Relaxed structures: Fm-3m LaSe(100) on Im-3m W(110)

3 cells of LaSe(100) on 8 of W(110), with [001] along [001]; the film is strained by +3.9% and −2.1% in the plane and +0.1% along its normal. The learned potential PET-MAD placed the film on the substrate, for up to three pairs of terminations. DFT then relaxed up to 6 Å on each side of the interface, with the rest of the substrate held and the rest of the film rigid, and the same atoms of each slab alone.

The interface (12 La, 12 Se and 48 W atoms), relaxed in r2SCAN+rVV10:
72
Lattice="-3.6475 -5.1584 0 5.4713 -7.7376 0 0 0 38.4" pbc="T T F"
W -0.911 -9.024 7.697
W 1.825 -9.024 7.697
W -1.823 -6.445 7.697
W 0.913 -6.445 7.697
W 3.648 -6.445 7.697
W -2.735 -3.866 7.697
W 0.001 -3.866 7.697
W -0.911 -1.287 7.697
W 0.913 -10.315 9.848
W 0.001 -7.736 9.848
W 2.737 -7.736 9.848
W -3.646 -5.157 9.848
W -0.911 -5.157 9.848
W 1.825 -5.157 9.848
W -1.823 -2.578 9.848
W 0.913 -2.578 9.848
W 1.824 -9.027 12.076
W -1.824 -6.448 12.076
W 0.912 -6.448 12.076
W 3.647 -6.448 12.076
W -2.736 -3.869 12.076
W 0 -3.869 12.076
W 2.736 -3.869 12.076
W -0.912 -1.29 12.076
W 0.912 -10.326 14.31
W 3.64 -10.32 14.314
W -0.005 -7.745 14.314
W 2.732 -7.745 14.309
W -0.918 -5.165 14.307
W 1.82 -5.166 14.307
W 0.905 -2.583 14.311
W -0.001 -0.011 14.315
W -0.906 -9.026 16.532
W 4.546 -9.036 16.541
W 0.887 -6.48 16.541
W 3.641 -6.468 16.528
W -2.74 -3.882 16.544
W -0.017 -3.883 16.527
W 1.805 -9.039 16.577
W -1.827 -6.469 16.576
W 1.807 -5.178 18.592
W 0.868 -10.36 18.731
W 3.627 -10.33 18.715
W 0.893 -2.629 18.706
W -0.005 -0.029 18.708
W 2.729 -7.73 18.752
W -0.9 -5.157 18.764
W -0.013 -7.759 18.946
Se 4.214 -7.026 21.131
Se -0.777 -3.561 21.161
La 1.741 -5.266 21.334
La 2.26 -9.514 21.471
La -2.464 -6.225 21.467
Se -0.076 -7.832 21.605
Se 1.697 -5.325 24.447
La -0.754 -3.624 24.444
Se 2.302 -9.646 24.52
La -0.13 -7.912 24.526
La 4.123 -7.062 24.452
Se -2.58 -6.2 24.517
La 2.308 -9.623 27.541
Se -0.125 -7.902 27.492
Se 4.131 -7.043 27.492
La -2.555 -6.184 27.541
La 1.7 -5.324 27.541
Se -0.732 -3.604 27.492
La -0.127 -7.903 30.386
La 4.128 -7.043 30.386
La -0.735 -3.604 30.386
Se 2.306 -9.62 30.68
Se -2.557 -6.181 30.68
Se 1.698 -5.321 30.68

The strained slab of Fm-3m LaSe(100) alone (12 La and 12 Se atoms), relaxed in r2SCAN+rVV10:
24
Lattice="-3.6475 -5.1584 0 5.4713 -7.7376 0 0 0 22.4" pbc="T T F"
Se -0.186 -7.993 6.49
Se 4.07 -7.133 6.49
Se -0.793 -3.694 6.49
La 2.247 -9.712 6.8
La -2.617 -6.273 6.8
La 1.639 -5.413 6.8
La -0.184 -7.992 9.623
La 4.072 -7.133 9.623
La -0.792 -3.694 9.623
Se 2.248 -9.712 9.724
Se -2.616 -6.273 9.724
Se 1.64 -5.414 9.724
La 2.249 -9.711 12.734
Se -0.184 -7.991 12.685
Se 4.072 -7.131 12.685
La -2.614 -6.273 12.734
La 1.641 -5.413 12.734
Se -0.792 -3.692 12.685
La -0.186 -7.991 15.579
La 4.069 -7.132 15.579
La -0.794 -3.693 15.579
Se 2.247 -9.709 15.874
Se -2.616 -6.27 15.874
Se 1.639 -5.41 15.874
